Relaxed surfaces of SrBr2 (Fm-3m)

Miller indices refer to the conventional cell with roughly a = 7.4 Å. A slab's termination, or an adsorbate's site, needn't be the most stable one. Unless it was free, the lattice is the bulk crystal's, which may come from another functional.

A (111) slab (8 Br and 4 Sr atoms), relaxed in r2SCAN:
12
Lattice="5.2361 0 0 -2.6181 4.5346 0 0 0 30.3635" pbc="T T F"
Br 2.618 1.512 7.606
Sr 0 0 8.801
Br 0 3.023 9.852
Br 0 0 11.978
Sr 0 3.023 13.043
Br 2.618 1.512 14.113
Br 0 3.023 16.25
Sr 2.618 1.512 17.321
Br 0 0 18.386
Br 2.618 1.512 20.511
Sr 0 0 21.562
Br 0 3.023 22.757

A (331) slab (18 Br and 9 Sr atoms), relaxed in r2SCAN:
27
Lattice="5.2361 0 0 2.6181 11.4119 0 0 0 29.84" pbc="T T F"
Br 2.618 2.036 7.664
Sr 5.236 0.216 8.438
Br 5.236 9.824 8.384
Br 5.236 5.885 9.177
Sr 2.618 4.208 9.906
Br 5.236 2.439 10.458
Br 2.618 10.174 11.117
Sr 5.236 8.32 11.237
Br 2.618 6.603 11.857
Br 2.618 3.023 12.895
Sr 5.236 1.207 13.377
Br 5.236 10.813 13.578
Br 5.236 7.191 14.355
Sr 2.618 5.406 14.92
Br 5.236 3.621 15.485
Br 2.618 11.41 16.262
Sr 5.236 9.605 16.463
Br 2.618 7.788 16.945
Br 2.618 4.208 17.983
Sr 5.236 2.491 18.603
Br 2.618 0.638 18.723
Br 5.236 8.373 19.382
Sr 2.618 6.603 19.934
Br 5.236 4.927 20.663
Sr 5.236 10.595 21.402
Br 5.236 0.988 21.457
Br 2.618 8.776 22.176

A (110) slab (24 Br and 12 Sr atoms), relaxed in r2SCAN:
36
Lattice="5.2361 0 0 0 14.81 0 0 0 31.1084" pbc="T T F"
Br 2.618 1.876 7.725
Br 2.618 12.934 7.725
Sr 0 0 8.094
Br 0 5.451 10.112
Br 0 9.359 10.112
Sr 2.618 3.665 10.392
Sr 2.618 11.145 10.392
Br 0 1.836 10.479
Br 0 12.974 10.479
Sr 0 7.405 12.678
Br 2.618 5.575 12.872
Br 2.618 9.235 12.872
Br 2.618 1.856 13
Br 2.618 12.954 13
Sr 0 0 13.065
Br 0 1.901 15.554
Sr 2.618 3.806 15.554
Br 0 5.6 15.554
Br 0 9.21 15.554
Sr 2.618 11.004 15.554
Br 0 12.909 15.554
Sr 0 0 18.044
Br 2.618 1.856 18.108
Br 2.618 12.954 18.108
Br 2.618 5.575 18.236
Br 2.618 9.235 18.236
Sr 0 7.405 18.431
Br 0 1.836 20.629
Br 0 12.974 20.629
Sr 2.618 3.665 20.716
Sr 2.618 11.145 20.716
Br 0 5.451 20.996
Br 0 9.359 20.996
Sr 0 0 23.014
Br 2.618 1.876 23.383
Br 2.618 12.934 23.383

A (211) slab (40 Br and 20 Sr atoms), relaxed in r2SCAN with the first 30 atoms held:
60
Lattice="10.4723 0 0 5.2361 12.8259 0 0 0 30.5154" pbc="T T F"
Sr 2.618 0 12.235
Sr 7.854 0 12.235
Br 2.618 3.206 12.235
Br 7.854 3.206 12.235
Br 7.854 9.619 12.235
Br 13.09 9.619 12.235
Br 5.236 1.069 13.746
Br 10.472 1.069 13.746
Sr 5.236 4.275 13.746
Sr 10.472 4.275 13.746
Br 5.236 7.482 13.746
Br 10.472 7.482 13.746
Br 2.618 5.344 15.258
Br 7.854 5.344 15.258
Sr 7.854 8.551 15.258
Sr 13.09 8.551 15.258
Br 7.854 11.757 15.258
Br 13.09 11.757 15.258
Sr 0 0 16.769
Sr 5.236 0 16.769
Br 5.236 3.206 16.769
Br 10.472 3.206 16.769
Br 5.236 9.619 16.769
Br 10.472 9.619 16.769
Br 2.618 1.069 18.281
Br 7.854 1.069 18.281
Sr 2.618 4.275 18.281
Sr 7.854 4.275 18.281
Br 7.854 7.482 18.281
Br 13.09 7.482 18.281
Br 10.472 3.525 7.534
Br 5.236 10.264 7.603
Sr 10.472 0.353 8.173
Br 2.689 1.293 9.106
Br 7.783 1.293 9.106
Br 7.988 7.484 9.077
Br 12.956 7.484 9.077
Sr 2.393 4.371 9.385
Sr 8.079 4.371 9.385
Br 5.236 5.191 10.325
Sr 5.236 8.653 10.284
Br 10.472 11.729 10.709
Sr 10.472 8.655 10.81
Br 10.472 5.408 10.877
Br 5.236 11.834 10.873
Br 5.236 5.267 19.643
Br 10.472 11.693 19.638
Sr 10.472 8.446 19.705
Br 10.472 5.372 19.807
Sr 5.236 8.448 20.232
Br 5.236 11.91 20.19
Sr 8.079 12.73 21.131
Sr 12.866 12.73 21.131
Br 2.547 2.982 21.409
Br 7.925 2.982 21.409
Br 7.988 9.617 21.438
Br 12.956 9.617 21.438
Sr 5.236 3.923 22.342
Br 5.236 6.837 22.912
Br 5.236 0.751 22.982
